Relaxed structures from a DFT study of interstitial H near the interface of amorphous Al2O3 on amorphous InGa3Zn2O8

They can include metastable forms and reference structures, such as a clean host or a free molecule. Learned potentials proposed many of the starting structures, and made any amorphous part.

A periodic cell (Al52Ga30HIn10O158Zn20, charge +1), relaxed in r2SCAN:
271
Lattice="11 0 0 0 11 0 0 0 25.3497" pbc="T T T"
Ga 8.387 3.968 0.196
O 7.876 9.362 0.209
O 0.291 9.889 0.297
In 2.517 3.892 0.433
Zn 3.584 0.672 0.693
O 5.617 7.146 0.727
Zn 7.575 0.33 0.769
Ga 5.536 5.202 0.986
Ga 3.428 7.319 1.008
Ga 9.586 9.084 0.954
O 8.945 5.503 1.143
O 5.769 3.169 1.2
O 3.678 5.448 1.164
O 1.509 7.709 1.201
In 10.99 6.178 1.279
O 8.955 2.849 1.558
O 2.963 2.282 1.676
Zn 10.905 2.852 1.689
O 3.29 10.081 1.717
O 0.336 0.976 1.766
Zn 1.44 9.685 1.92
O 8.969 10.551 2.139
O 6.255 0.337 2.193
O 0.766 4.439 2.332
O 9.862 7.796 2.343
Ga 6.017 2.086 2.625
O 5.999 5.486 2.815
Zn 8.301 6.412 2.779
O 3.924 7.801 2.776
O 7.237 7.999 3.083
Ga 10.277 0.366 3.18
Zn 8.68 3.674 3.251
Ga 5.611 7.268 3.338
Ga 3.842 9.845 3.444
Ga 2.804 2.006 3.463
In 7.271 10.005 3.499
O 0.371 9.824 3.606
O 4.632 2.53 3.867
O 7.281 2.451 3.915
Zn 4.758 4.566 3.922
O 0.937 6.702 3.855
Ga 10.708 8.064 3.978
O 2.851 0.329 4.112
Ga 1.251 4.795 4.085
O 9.998 1.877 4.258
O 8.718 5.233 4.293
Zn 2.783 7.121 4.325
O 5.402 9.755 4.403
O 1.739 2.935 4.59
O 3.09 5.2 4.678
O 8.679 10.69 4.912
O 2.937 8.902 5.031
Zn 1.601 10.346 5.138
Ga 8.302 1.533 5.196
O 5.144 7.211 5.162
Ga 5.464 2.439 5.573
O 5.898 4.245 5.625
O 10.031 7.998 5.649
O 0.513 4.696 5.832
Zn 10.702 2.897 5.863
Ga 4.599 8.844 5.979
O 6.64 1.128 6.08
In 7.811 4.984 6.204
Zn 4.803 5.846 6.412
O 8.746 2.865 6.488
In 2.428 3.861 6.547
Zn 10.748 6.325 6.61
O 4.029 2.427 6.742
In 9.133 9.587 6.695
O 0.55 10.296 6.693
O 4.521 10.447 6.991
O 7.095 9.171 7.197
O 0.949 2.448 7.442
Ga 6.301 10.81 7.375
O 9.186 5.734 7.486
O 1.343 7.054 7.471
O 6.318 6.008 7.642
O 3.64 5.088 7.746
Zn 1.509 0.58 7.775
O 4.216 8.049 7.787
Ga 0.858 8.745 7.774
O 8.867 0.266 8.069
Ga 4.443 1.924 8.457
In 8.04 2.221 8.47
O 10.119 8.865 8.482
O 6.13 1.172 8.682
Zn 2.901 6.71 8.695
Ga 3.859 9.792 8.681
In 6.191 7.825 8.764
O 3.151 0.746 8.912
Ga 5.461 4.834 8.944
O 2.024 9.551 8.896
O 7.133 3.998 9.094
Ga 0.372 2.743 9.214
Zn 8.78 5.133 9.254
O 9.649 3.222 9.516
O 5.497 9.707 9.617
O 0.255 0.882 9.72
O 4.517 3.301 9.665
O 1.634 3.966 9.79
Ga 9.601 10.928 9.771
Ga 9.511 7.911 9.924
O 4.869 6.307 9.952
O 7.79 7.316 9.976
Zn 1.911 0.064 10.38
O 10.082 6.235 10.358
Zn 6.305 0.237 10.555
O 8.212 0.992 10.554
O 2.139 6.956 10.609
Ga 3.092 3.362 10.812
O 9.809 9.481 10.989
In 0.785 5.427 11.141
O 3.011 9.828 11.316
O 2.459 1.782 11.531
In 9.138 2.584 11.641
Zn 7.855 6.307 11.73
Ga 4.445 6.383 11.751
Ga 2.216 8.315 11.892
O 5.327 1.037 12.039
O 0.001 3.534 11.955
O 3.523 4.698 12.03
O 8.237 4.462 12.144
O 6.093 6.899 12.405
Zn 3.685 0.19 12.519
O 10.302 1.108 12.829
Ga 1.083 1.586 12.803
Ga 9.867 9.11 12.836
O 3.512 7.489 12.969
O 8.523 7.833 12.96
O 0.654 8.348 12.991
O 0.632 5.658 13.264
Ga 6.19 1.875 13.387
O 1.976 0.095 13.495
Ga 6.76 8.245 13.52
O 8.035 2.124 13.62
O 5.993 3.687 13.656
Al 0.061 4.068 13.664
Zn 4.115 4.156 13.75
Al 7.834 4.09 13.826
O 6.592 10.042 13.759
O 1.29 2.877 14.073
Al 0.729 7.068 14.26
O 9.726 10.037 14.418
Ga 9.461 0.957 14.579
O 9.566 4.039 14.593
O 7.522 5.607 14.785
Al 3.768 7.515 14.805
O 4.232 5.718 15.006
O 5.536 1.367 15.099
O 5.798 7.625 15.077
O 3.39 9.32 15.076
Al 2.027 10.495 15.127
O 2.118 6.803 15.255
O 10.367 7.296 15.32
Al 6.506 10.853 15.293
O 3.319 3.443 15.488
Al 5.904 5.797 15.61
Al 8.806 6.504 15.71
Al 1.483 2.531 15.838
O 8.098 0.375 15.909
O 10.571 1.912 15.909
Al 2.591 5.146 15.874
Al 9.981 9.011 15.918
O 2.323 0.976 16.032
O 0.703 9.686 16.033
Al 4.829 2.711 16.138
O 0.892 4.296 16.138
O 8.303 8.226 16.074
Al 9.889 3.59 16.388
O 5.866 4.133 16.467
O 5.78 9.825 16.504
Al 6.624 8.224 16.711
Al 4.109 9.389 16.712
O 8.17 2.885 16.935
O 9.058 5.202 16.925
O 4.131 7.678 16.998
O 6.75 6.379 17.168
Al 7.39 4.432 17.347
Al 8.059 1.228 17.464
O 4.393 1.96 17.635
O 2.733 5.333 17.618
O 2.962 10.223 17.64
O 1.634 2.547 17.813
Al 1.209 9.648 17.762
Al 2.766 1.046 17.904
Al 2.972 7.008 18.139
O 10.277 9.133 18.11
O 10.386 3.482 18.225
Al 1.268 4.372 18.205
O 1.503 7.981 18.203
O 6.627 0.633 18.324
O 6.948 8.554 18.437
O 9.433 0.842 18.522
Al 0.017 1.826 18.542
O 0.974 0.225 18.602
O 0.215 5.763 18.562
Al 9.569 5.083 18.941
Al 7.346 6.854 18.909
Al 10.857 7.463 18.926
O 7.622 4.768 19.079
O 9.089 6.889 19.093
Al 5.214 1.562 19.17
Al 6.462 10.064 19.331
Al 9.534 10.246 19.343
O 4.825 9.345 19.644
O 3.487 0.958 19.656
O 3.565 6.833 19.775
O 1.945 4.288 20.034
O 6.079 2.886 20.123
O 6.056 6.429 20.056
O 8.025 10.086 20.23
O 0.498 1.919 20.291
Al 1.071 0.168 20.48
Al 6.264 4.695 20.495
O 5.752 0.428 20.6
O 0.34 7.534 20.639
Al 4.999 7.821 20.625
O 2.204 9.772 20.591
O 9.901 4.773 20.688
Al 3.889 10.488 20.667
Al 3.055 5.491 20.773
O 10.511 10.35 20.78
H 9.061 1.863 21.227
Al 1.393 3.08 21.219
O 4.48 4.584 21.347
Al 6.549 1.751 21.456
Al 0.241 5.888 21.482
Al 1.862 8.181 21.522
O 6.347 8.489 21.631
O 8.354 2.002 21.879
O 1.96 6.281 21.915
O 3.703 8.237 21.89
Al 7.666 9.515 21.873
O 7.296 4.91 22.037
O 2.77 2.465 22.231
Al 9.052 4.704 22.23
O 1.092 0.405 22.281
O 0.542 4.058 22.396
O 4 10.948 22.492
Al 10.732 10.16 22.587
Al 4.219 3.407 22.653
O 9.924 6.21 22.698
O 9.171 9.083 22.711
O 5.752 2.493 22.834
O 7.11 10.995 22.884
Al 2.562 0.844 23.046
O 0.91 8.819 23.038
O 5.021 6.327 23.428
Al 8.453 1.107 23.516
Al 6.606 5.761 23.464
Al 4.269 7.866 23.489
Al 9.308 7.552 23.592
Al 5.405 10.741 23.583
O 10.023 0.406 23.88
O 9.314 3.925 23.873
O 7.647 7.093 24.042
Al 0.101 3.946 24.063
O 5.428 9.088 24.182
O 4.101 3.467 24.414
O 2.945 7.986 24.643
O 2.152 0.57 24.703
O 7.592 1.874 24.832
Al 5.761 2.588 24.773
O 6.688 4.56 24.826
Al 1.131 8.383 24.792
O 5.159 0.863 24.907
O 0.96 5.141 25.016
O 10.34 7.711 25.009
O 0.487 2.562 25.061
Al 6.652 8.178 25.1
Al 0.445 0.731 25.253

A periodic cell (Al52Ga30HIn10O158Zn20, charge -1), relaxed in r2SCAN:
271
Lattice="11 0 0 0 11 0 0 0 25.3497" pbc="T T T"
Ga 8.394 3.968 0.284
O 7.88 9.377 0.251
O 0.298 9.911 0.303
In 2.603 3.893 0.357
Zn 3.643 0.682 0.646
Zn 7.526 0.309 0.707
O 5.688 7.244 0.856
Ga 9.598 9.102 0.947
Ga 5.584 5.252 0.953
Ga 3.424 7.347 0.997
O 3.726 5.483 1.113
O 5.808 3.193 1.188
O 8.942 5.513 1.247
In 10.986 6.197 1.247
O 1.518 7.729 1.199
O 9.005 2.86 1.647
O 3.009 2.305 1.651
Zn 10.959 2.892 1.68
O 3.303 10.143 1.738
O 0.374 1.006 1.76
Zn 1.461 9.716 1.906
O 6.27 0.358 2.202
O 8.99 10.565 2.16
O 0.75 4.497 2.359
O 9.895 7.823 2.352
Ga 6.057 2.115 2.609
O 6.017 5.492 2.806
O 3.912 7.836 2.768
Zn 8.341 6.441 2.854
Ga 10.305 0.401 3.15
Ga 5.625 7.293 3.233
O 7.282 8.003 3.218
Zn 8.705 3.706 3.304
Ga 2.829 2.034 3.433
Ga 3.856 9.894 3.457
In 7.295 10.028 3.489
O 0.398 9.859 3.608
O 4.656 2.555 3.855
Zn 4.781 4.589 3.916
O 0.98 6.744 3.919
O 7.284 2.462 3.956
Ga 10.744 8.1 3.979
O 2.871 0.378 4.137
Ga 1.265 4.834 4.091
O 10.02 1.854 4.3
Zn 2.836 7.149 4.343
O 8.737 5.243 4.37
O 5.418 9.807 4.411
O 1.758 2.958 4.568
O 3.112 5.207 4.691
O 2.951 8.946 5.039
O 8.651 10.687 4.962
O 5.109 7.229 5.105
Zn 1.61 10.384 5.137
Ga 8.32 1.53 5.221
Ga 5.494 2.455 5.554
O 5.903 4.265 5.639
O 10.054 8.01 5.652
O 0.532 4.697 5.842
Zn 10.718 2.907 5.864
Ga 4.627 8.861 5.96
O 6.66 1.163 6.133
In 7.808 4.983 6.259
Zn 4.804 5.888 6.391
O 8.773 2.861 6.518
In 2.456 3.858 6.521
Zn 10.749 6.326 6.596
O 4.051 2.428 6.731
In 9.126 9.572 6.708
O 0.552 10.299 6.693
O 4.541 10.449 6.999
O 7.088 9.165 7.214
O 0.966 2.452 7.445
Ga 6.317 10.815 7.387
O 9.204 5.741 7.519
O 1.356 7.045 7.462
O 6.31 6.035 7.637
O 3.66 5.091 7.741
Zn 1.507 0.578 7.772
O 4.218 8.045 7.779
Ga 0.861 8.735 7.754
O 8.853 0.244 8.1
Ga 4.444 1.914 8.446
In 8.038 2.211 8.49
O 10.129 8.831 8.476
O 6.124 1.161 8.712
Zn 2.888 6.701 8.712
Ga 3.862 9.78 8.671
In 6.182 7.827 8.782
O 3.149 0.734 8.895
Ga 5.426 4.834 8.912
O 2.026 9.534 8.886
O 7.116 4.004 9.026
Ga 0.368 2.735 9.21
Zn 8.774 5.126 9.278
O 9.65 3.221 9.545
O 5.485 9.698 9.637
O 0.249 0.872 9.715
O 4.498 3.292 9.655
O 1.609 3.952 9.825
Ga 9.587 10.937 9.808
Ga 9.518 7.901 9.929
O 4.85 6.296 9.955
O 7.79 7.32 9.976
Zn 1.911 0.033 10.365
O 10.06 6.224 10.404
Zn 6.295 0.235 10.572
O 8.203 1.008 10.572
O 2.09 6.92 10.614
Ga 3.08 3.334 10.819
O 9.805 9.474 10.994
In 0.744 5.38 11.208
O 3.002 9.787 11.305
O 2.443 1.735 11.496
In 9.161 2.589 11.689
Zn 7.865 6.313 11.739
Ga 4.448 6.353 11.762
Ga 2.197 8.28 11.89
O 5.301 1.024 12.047
O 3.532 4.664 12.034
O 0.001 3.519 12.078
O 8.193 4.451 12.117
O 6.092 6.906 12.391
Zn 3.666 0.155 12.518
O 10.276 1.026 12.809
Ga 1.049 1.536 12.765
Ga 9.861 9.121 12.858
O 3.501 7.46 12.963
O 8.514 7.842 12.959
O 0.635 8.335 12.995
O 0.649 5.65 13.298
Ga 6.176 1.861 13.394
O 1.954 0.037 13.471
Ga 6.751 8.24 13.532
O 8.02 2.105 13.606
O 5.98 3.675 13.646
Zn 4.091 4.108 13.765
Al 7.824 4.087 13.811
O 6.585 10.038 13.761
Al 0.166 4.061 13.873
O 1.39 2.772 14.02
Al 0.712 7.07 14.281
O 9.71 10.015 14.458
Ga 9.436 0.931 14.593
O 9.525 4.012 14.582
O 7.503 5.607 14.762
Al 3.76 7.495 14.805
O 4.208 5.693 14.997
O 5.508 1.354 15.096
O 5.773 7.597 15.066
O 3.393 9.298 15.068
Al 2.025 10.465 15.114
O 2.111 6.818 15.264
O 10.348 7.276 15.342
Al 6.489 10.846 15.305
O 3.313 3.426 15.506
Al 5.887 5.769 15.602
Al 8.782 6.482 15.718
Al 1.503 2.507 15.8
O 0.844 4.305 15.806
Al 2.543 5.134 15.845
O 8.066 0.394 15.912
O 10.566 1.916 15.852
O 2.315 0.943 16.023
Al 9.972 8.989 15.973
O 0.714 9.643 16.018
O 8.279 8.204 16.07
Al 4.813 2.686 16.161
Al 9.824 3.553 16.379
O 5.856 4.109 16.458
O 5.76 9.781 16.471
Al 6.606 8.197 16.712
Al 4.101 9.35 16.716
O 9.03 5.173 16.918
O 8.142 2.862 16.971
O 4.101 7.634 16.995
O 6.727 6.352 17.155
Al 7.359 4.413 17.377
Al 8.014 1.205 17.52
O 4.358 1.943 17.647
O 2.64 5.292 17.593
O 2.962 10.193 17.632
O 1.617 2.58 17.741
Al 1.212 9.621 17.75
Al 2.746 1.023 17.899
Al 2.942 6.963 18.144
O 10.272 9.106 18.07
O 10.398 3.469 18.187
O 1.485 7.952 18.206
O 6.542 0.582 18.264
O 9.491 0.75 18.376
Al 1.288 4.328 18.374
O 6.893 8.527 18.427
Al 10.998 1.796 18.519
O 1 0.216 18.557
O 0.211 5.723 18.601
Al 7.33 6.843 18.915
Al 10.839 7.439 18.928
Al 9.543 5.053 18.968
O 7.599 4.79 19.091
O 9.081 6.872 19.055
Al 5.179 1.579 19.212
Al 6.438 10.073 19.349
Al 9.533 10.24 19.33
O 4.798 9.327 19.643
O 3.423 0.958 19.657
O 3.532 6.781 19.775
H 7.961 1.535 20.122
O 5.888 2.991 20.1
O 1.989 4.239 20.088
O 6.04 6.459 20.076
O 0.568 1.91 20.224
O 8.037 9.954 20.176
Al 1.106 0.164 20.453
Al 6.215 4.727 20.54
O 5.719 0.437 20.587
O 0.281 7.542 20.645
Al 4.984 7.834 20.639
O 2.224 9.755 20.602
O 9.879 4.73 20.691
O 10.538 10.348 20.746
Al 3.92 10.522 20.661
Al 3.023 5.503 20.86
Al 6.886 1.846 21.275
Al 1.383 3.025 21.264
O 4.465 4.674 21.475
Al 0.115 5.88 21.5
Al 1.825 8.169 21.527
O 6.311 8.568 21.667
O 1.853 6.265 21.927
O 3.676 8.147 21.899
Al 7.702 9.544 21.868
O 7.276 4.943 22.038
O 2.794 2.435 22.236
O 8.43 2.514 22.215
Al 8.991 4.28 22.225
O 1.098 0.426 22.258
O 0.488 3.967 22.42
O 4.006 10.912 22.495
Al 4.3 3.31 22.594
Al 10.721 10.197 22.572
O 9.872 6.105 22.73
O 9.204 9.068 22.703
O 7.264 0.074 22.828
O 5.798 2.38 22.762
Al 2.577 0.814 23.034
O 0.914 8.851 23.038
Al 8.532 1.323 23.489
Al 6.667 5.803 23.463
Al 4.317 7.982 23.5
Al 5.516 10.863 23.473
O 5.116 6.469 23.61
Al 9.339 7.508 23.559
O 10.058 0.466 23.899
Al 0.134 4.006 24.105
O 9.381 4.007 24.076
O 7.683 7.136 24.072
O 5.483 9.206 24.173
O 4.18 3.457 24.363
O 2.171 0.56 24.696
Al 5.834 2.6 24.727
O 2.978 8.08 24.657
O 6.727 4.603 24.842
Al 1.141 8.418 24.786
O 5.228 0.877 24.895
O 7.631 1.909 24.904
O 1.048 5.189 25.025
O 10.358 7.718 25.003
O 0.59 2.612 25.091
Al 6.656 8.214 25.079
Al 0.461 0.765 25.23

A periodic cell (Al52Ga30HIn10O158Zn20, net moment 1 μB), relaxed in r2SCAN:
271
Lattice="11 0 0 0 11 0 0 0 25.3497" pbc="T T T"
O 7.864 9.381 0.221
Ga 8.341 3.944 0.309
O 0.288 9.923 0.289
In 2.519 3.91 0.451
Zn 7.517 0.306 0.64
Zn 3.607 0.675 0.68
O 5.628 7.209 0.761
Ga 9.588 9.103 0.927
Ga 5.536 5.247 0.955
Ga 3.425 7.359 1.01
O 5.822 3.189 1.203
O 3.683 5.487 1.162
O 8.971 5.496 1.155
In -0.001 6.212 1.248
O 1.51 7.748 1.198
O 8.996 2.84 1.636
O 3.011 2.289 1.679
Zn 10.942 2.882 1.712
O 3.296 10.1 1.724
O 0.373 1.003 1.772
Zn 1.442 9.715 1.91
O 8.991 10.558 2.132
O 6.277 0.345 2.159
O 0.814 4.479 2.312
O 9.874 7.805 2.328
Ga 6.046 2.084 2.617
O 6.012 5.501 2.795
Zn 8.32 6.398 2.795
O 3.928 7.824 2.784
O 7.272 7.992 3.12
Ga 10.29 0.382 3.159
Zn 8.715 3.632 3.339
Ga 5.627 7.284 3.307
Ga 3.857 9.857 3.449
Ga 2.833 2.008 3.459
In 7.299 10.015 3.453
O 0.384 9.84 3.608
O 4.658 2.533 3.865
Zn 4.789 4.569 3.911
O 0.965 6.725 3.868
O 7.277 2.418 3.958
Ga 10.721 8.077 3.962
O 2.869 0.339 4.127
Ga 1.282 4.818 4.074
O 10.003 1.869 4.278
O 8.724 5.225 4.322
Zn 2.811 7.138 4.342
O 5.431 9.777 4.388
O 1.758 2.949 4.569
O 3.119 5.208 4.676
O 8.671 10.67 4.931
O 2.966 8.918 5.047
O 5.16 7.221 5.146
Zn 1.614 10.346 5.138
Ga 8.315 1.502 5.237
Ga 5.502 2.436 5.566
O 5.911 4.25 5.624
O 10.043 7.99 5.636
O 0.531 4.701 5.817
Zn 10.706 2.916 5.869
Ga 4.648 8.858 5.971
O 6.664 1.139 6.149
In 7.81 4.985 6.236
Zn 4.806 5.862 6.401
O 8.769 2.853 6.51
In 2.449 3.856 6.526
Zn 10.758 6.323 6.599
O 4.05 2.425 6.728
In 9.121 9.553 6.697
O 0.559 10.288 6.695
O 4.555 10.445 6.997
O 7.087 9.144 7.205
O 0.959 2.459 7.438
Ga 6.33 10.8 7.431
O 9.207 5.725 7.497
O 1.361 7.044 7.462
O 6.316 6.011 7.64
O 3.652 5.084 7.739
Zn 1.495 0.585 7.765
O 4.228 8.042 7.784
Ga 0.867 8.732 7.769
O 8.826 0.232 8.092
Ga 4.437 1.911 8.444
In 8.038 2.214 8.493
O 10.125 8.826 8.464
O 6.12 1.172 8.723
Zn 2.903 6.701 8.705
Ga 3.865 9.778 8.668
In 6.184 7.812 8.784
O 3.141 0.726 8.88
Ga 5.446 4.822 8.932
O 2.035 9.509 8.911
O 7.131 4.001 9.06
Ga 0.376 2.737 9.212
Zn 8.784 5.135 9.271
O 9.657 3.223 9.537
O 5.506 9.713 9.617
O 0.249 0.865 9.693
O 4.501 3.287 9.656
O 1.626 3.951 9.815
Ga 9.58 10.938 9.8
Ga 9.519 7.893 9.918
O 4.864 6.286 9.957
O 7.8 7.281 9.965
Zn 1.914 0.033 10.36
O 10.11 6.229 10.36
Zn 6.29 0.256 10.587
O 8.207 1.018 10.569
O 2.178 6.91 10.643
Ga 3.089 3.334 10.823
O 9.781 9.468 10.982
In 0.779 5.395 11.191
O 3.013 9.804 11.319
O 2.448 1.732 11.489
In 9.161 2.614 11.671
Zn 7.806 6.306 11.733
Ga 4.39 6.364 11.755
Ga 2.206 8.301 11.903
O 5.311 1.034 12.081
O 0.013 3.54 12.053
O 8.178 4.46 12.117
O 3.527 4.653 12.052
O 6.046 6.91 12.389
Zn 3.673 0.164 12.534
O 10.291 1.061 12.783
Ga 1.068 1.55 12.766
Ga 9.839 9.092 12.836
O 3.483 7.476 12.999
O 8.478 7.83 12.96
O 0.625 8.335 12.971
O 0.704 5.66 13.288
Ga 6.175 1.869 13.439
O 1.962 0.059 13.494
Ga 6.71 8.235 13.528
O 8.027 2.117 13.609
O 5.976 3.678 13.675
Al 0.183 4.075 13.824
Zn 4.088 4.104 13.789
Al 7.825 4.09 13.815
O 6.537 10.03 13.771
O 1.416 2.798 14.016
Al 0.721 7.083 14.269
O 9.711 10.021 14.412
Ga 9.455 0.943 14.542
O 9.551 4.064 14.539
O 7.48 5.592 14.788
Al 3.746 7.513 14.838
O 4.181 5.693 15.018
O 5.753 7.599 15.083
O 3.385 9.32 15.107
Al 2.025 10.491 15.136
O 5.514 1.36 15.165
O 2.091 6.836 15.296
O 10.334 7.301 15.299
Al 6.476 10.828 15.314
O 3.3 3.422 15.564
Al 5.859 5.767 15.618
Al 8.777 6.504 15.686
O 10.582 1.922 15.821
Al 1.514 2.508 15.804
O 0.824 4.305 15.828
O 8.089 0.36 15.858
Al 2.528 5.146 15.859
Al 9.954 9.01 15.934
O 0.694 9.664 16.013
O 2.348 0.958 16.06
O 8.265 8.218 16.064
Al 4.775 2.665 16.241
Al 9.897 3.615 16.318
O 5.822 4.1 16.499
O 5.75 9.793 16.515
Al 6.596 8.199 16.723
O 8.196 2.899 16.791
Al 4.078 9.375 16.759
O 9.047 5.217 16.903
O 4.079 7.654 17.013
O 6.707 6.362 17.162
Al 7.382 4.415 17.323
Al 8.081 1.248 17.385
O 2.629 5.307 17.604
O 2.931 10.207 17.688
O 4.363 1.911 17.794
O 1.607 2.599 17.758
Al 1.163 9.638 17.751
Al 2.683 1.027 17.987
Al 2.902 6.986 18.142
O 10.234 9.148 18.082
O 6.686 0.563 18.239
O 10.386 3.51 18.155
O 1.445 7.975 18.222
Al 1.271 4.349 18.368
O 0.899 0.24 18.497
O 9.419 0.879 18.454
Al 10.971 1.845 18.525
O 6.901 8.526 18.453
H 6.942 2.838 18.648
O 0.213 5.757 18.595
Al 9.55 5.093 18.909
Al 7.318 6.83 18.912
Al 10.813 7.467 18.958
Al 5.523 1.664 19.111
O 7.608 4.804 19.059
O 9.065 6.892 19.056
Al 9.548 10.318 19.331
Al 6.44 10.04 19.356
O 4.769 9.366 19.629
O 2.993 0.9 19.835
O 3.521 6.795 19.764
O 1.969 4.242 20.081
O 6.028 6.44 20.076
O 0.474 1.945 20.228
O 8.029 10.152 20.202
O 6.126 2.937 20.257
Al 1.203 0.213 20.397
O 5.661 0.527 20.486
Al 6.239 4.74 20.58
O 9.859 4.756 20.644
Al 4.969 7.841 20.615
O 2.16 9.654 20.589
Al 3.804 10.502 20.634
O 0.228 7.5 20.693
O 10.574 10.384 20.724
Al 3.018 5.499 20.823
Al 1.378 3.006 21.241
O 4.462 4.627 21.403
Al 0.107 5.841 21.521
Al 1.796 8.144 21.536
O 6.352 8.58 21.542
Al 6.676 1.687 21.622
O 1.857 6.235 21.93
O 3.68 8.136 21.896
Al 7.673 9.613 21.867
O 8.361 2.39 21.992
Al 8.978 4.25 22.105
O 7.298 4.928 22.054
O 1.123 0.452 22.226
O 2.759 2.514 22.309
O 0.426 3.947 22.379
Al 10.738 10.245 22.529
O 3.981 10.928 22.459
O 7.005 0.117 22.693
Al 4.216 3.437 22.699
O 9.18 9.119 22.705
O 9.854 6.001 22.811
O 5.703 2.5 22.875
Al 2.576 0.855 23.03
O 0.89 8.861 23.034
Al 6.677 5.795 23.47
O 5.084 6.362 23.501
Al 9.336 7.516 23.527
Al 4.281 7.878 23.495
Al 5.415 10.773 23.513
Al 8.831 1.806 23.606
O 10.104 0.595 23.903
O 9.345 3.634 23.974
O 7.668 7.152 24.035
Al 0.127 3.995 24.076
O 5.45 9.12 24.137
O 4.124 3.515 24.467
O 2.951 8.023 24.642
O 2.174 0.567 24.69
Al 5.763 2.579 24.773
Al 1.125 8.426 24.777
O 5.181 0.846 24.9
O 7.589 1.93 24.871
O 6.738 4.622 24.855
O 0.982 5.208 24.989
O 10.341 7.732 24.982
O 0.612 2.64 25.112
Al 6.652 8.206 25.076
Al 0.482 0.775 25.249
